Relaxed structures: HfFePd6

One point defect at a time was put into HfFePd6: Pd vacancy (site 1 of 2); Pd vacancy (site 2 of 2); Hf vacancy. The perfect cell has 32 atoms. Its lattice was held, and the atoms relaxed.

A neutral Pd vacancy (site 1 of 2) in HfFePd6 (P63/mmc), 32-atom cell, spin-polarized, relaxed in r2SCAN:
{"group": "C2/m", "cell": {"a": 9.658, "b": 5.576, "c": 18.022, "beta": 90.0}, "sites": [["Fe", "2a", 0, 0, 0], ["Fe", "2c", 0, 0, 0.5], ["Fe", "4i", 0.0005, 0, 0.7513], ["Hf", "4i", 0.1625, 0.5, 0.8777], ["Hf", "4i", 0.1665, 0.5, 0.3741], ["Pd", "2d", 0, 0.5, 0.5], ["Pd", "4e", 0.25, 0.25, 0], ["Pd", "4f", 0.25, 0.25, 0.5], ["Pd", "4i", 0.0002, 0.5, 0.752], ["Pd", "4i", 0.1651, 0, 0.3737], ["Pd", "4i", 0.1667, 0, 0.8772], ["Pd", "8j", 0.0799, 0.2491, 0.1213], ["Pd", "8j", 0.083, 0.248, 0.6261], ["Pd", "8j", 0.2497, 0.2494, 0.2475]]}

A neutral Pd vacancy (site 1 of 2) in HfFePd6 (P63/mmc), 32-atom cell, spin-polarized, relaxed in PBEsol:
{"group": "C2/m", "cell": {"a": 9.58, "b": 5.531, "c": 17.909, "beta": 90.0}, "sites": [["Fe", "2a", 0, 0, 0], ["Fe", "2c", 0, 0, 0.5], ["Fe", "4i", 0.0004, 0, 0.2487], ["Hf", "4i", 0.1612, 0.5, 0.8782], ["Hf", "4i", 0.167, 0.5, 0.374], ["Pd", "2d", 0, 0.5, 0.5], ["Pd", "4e", 0.25, 0.25, 0], ["Pd", "4f", 0.25, 0.25, 0.5], ["Pd", "4i", 0.0008, 0.5, 0.248], ["Pd", "4i", 0.1655, 0, 0.3737], ["Pd", "4i", 0.1656, 0, 0.8773], ["Pd", "8j", 0.0814, 0.2487, 0.1216], ["Pd", "8j", 0.0824, 0.2478, 0.626], ["Pd", "8j", 0.2491, 0.2507, 0.7526]]}

A neutral Pd vacancy (site 2 of 2) in HfFePd6 (P63/mmc), 32-atom cell, spin-polarized, relaxed in r2SCAN:
{"group": "Amm2", "cell": {"a": 18.022, "b": 5.576, "c": 9.658}, "sites": [["Fe", "4c", 0.1246, 0, 0.9994], ["Fe", "4c", 0.3743, 0, 0.9997], ["Hf", "2a", 0, 0, 0.6711], ["Hf", "2b", 0.5, 0, 0.6669], ["Hf", "4c", 0.249, 0, 0.3328], ["Pd", "2b", 0.5, 0, 0.1655], ["Pd", "4c", 0.1239, 0, 0.4979], ["Pd", "4c", 0.2478, 0, 0.8344], ["Pd", "4c", 0.3742, 0, 0.5003], ["Pd", "4d", 0, 0.2444, 0.925], ["Pd", "4e", 0.5, 0.2478, 0.9177], ["Pd", "8f", 0.1205, 0.247, 0.2463], ["Pd", "8f", 0.2485, 0.2477, 0.0828], ["Pd", "8f", 0.3742, 0.2499, 0.7502]]}

A neutral Pd vacancy (site 2 of 2) in HfFePd6 (P63/mmc), 32-atom cell, spin-polarized, relaxed in PBEsol:
{"group": "Amm2", "cell": {"a": 17.909, "b": 5.531, "c": 9.58}, "sites": [["Fe", "4c", 0.1248, 0, 0.9976], ["Fe", "4c", 0.3744, 0, 0], ["Hf", "2a", 0, 0, 0.671], ["Hf", "2b", 0.5, 0, 0.6672], ["Hf", "4c", 0.249, 0, 0.3329], ["Pd", "2b", 0.5, 0, 0.1655], ["Pd", "4c", 0.1238, 0, 0.4983], ["Pd", "4c", 0.2478, 0, 0.8348], ["Pd", "4c", 0.3743, 0, 0.5005], ["Pd", "4d", 0, 0.2446, 0.9243], ["Pd", "4e", 0.5, 0.2476, 0.9179], ["Pd", "8f", 0.1209, 0.2468, 0.2465], ["Pd", "8f", 0.2486, 0.2476, 0.0828], ["Pd", "8f", 0.3742, 0.2499, 0.7505]]}

A neutral Hf vacancy in HfFePd6 (P63/mmc), 32-atom cell, spin-polarized, relaxed in r2SCAN:
{"group": "P-6m2", "cell": {"a": 5.576, "c": 18.022}, "sites": [["Fe", "2i", "2/3", "1/3", 0.1221], ["Fe", "2i", "2/3", "1/3", 0.3738], ["Hf", "1b", 0, 0, 0.5], ["Hf", "2h", "1/3", "2/3", 0.2419], ["Pd", "3j", 0.5031, 0.0063, 0], ["Pd", "3k", 0.5014, 0.0027, 0.5], ["Pd", "6n", 0.1653, 0.3306, 0.122], ["Pd", "6n", 0.1669, 0.3338, 0.3736], ["Pd", "6n", 0.3369, 0.1685, 0.2483]]}

A neutral Hf vacancy in HfFePd6 (P63/mmc), 32-atom cell, spin-polarized, relaxed in PBEsol:
{"group": "P-6m2", "cell": {"a": 5.531, "c": 17.909}, "sites": [["Fe", "2i", "2/3", "1/3", 0.1215], ["Fe", "2i", "2/3", "1/3", 0.3736], ["Hf", "1b", 0, 0, 0.5], ["Hf", "2h", "1/3", "2/3", 0.2422], ["Pd", "3j", 0.5029, 0.0057, 0], ["Pd", "3k", 0.5013, 0.0027, 0.5], ["Pd", "6n", 0.165, 0.33, 0.1215], ["Pd", "6n", 0.1669, 0.3339, 0.3735], ["Pd", "6n", 0.3367, 0.1683, 0.248]]}
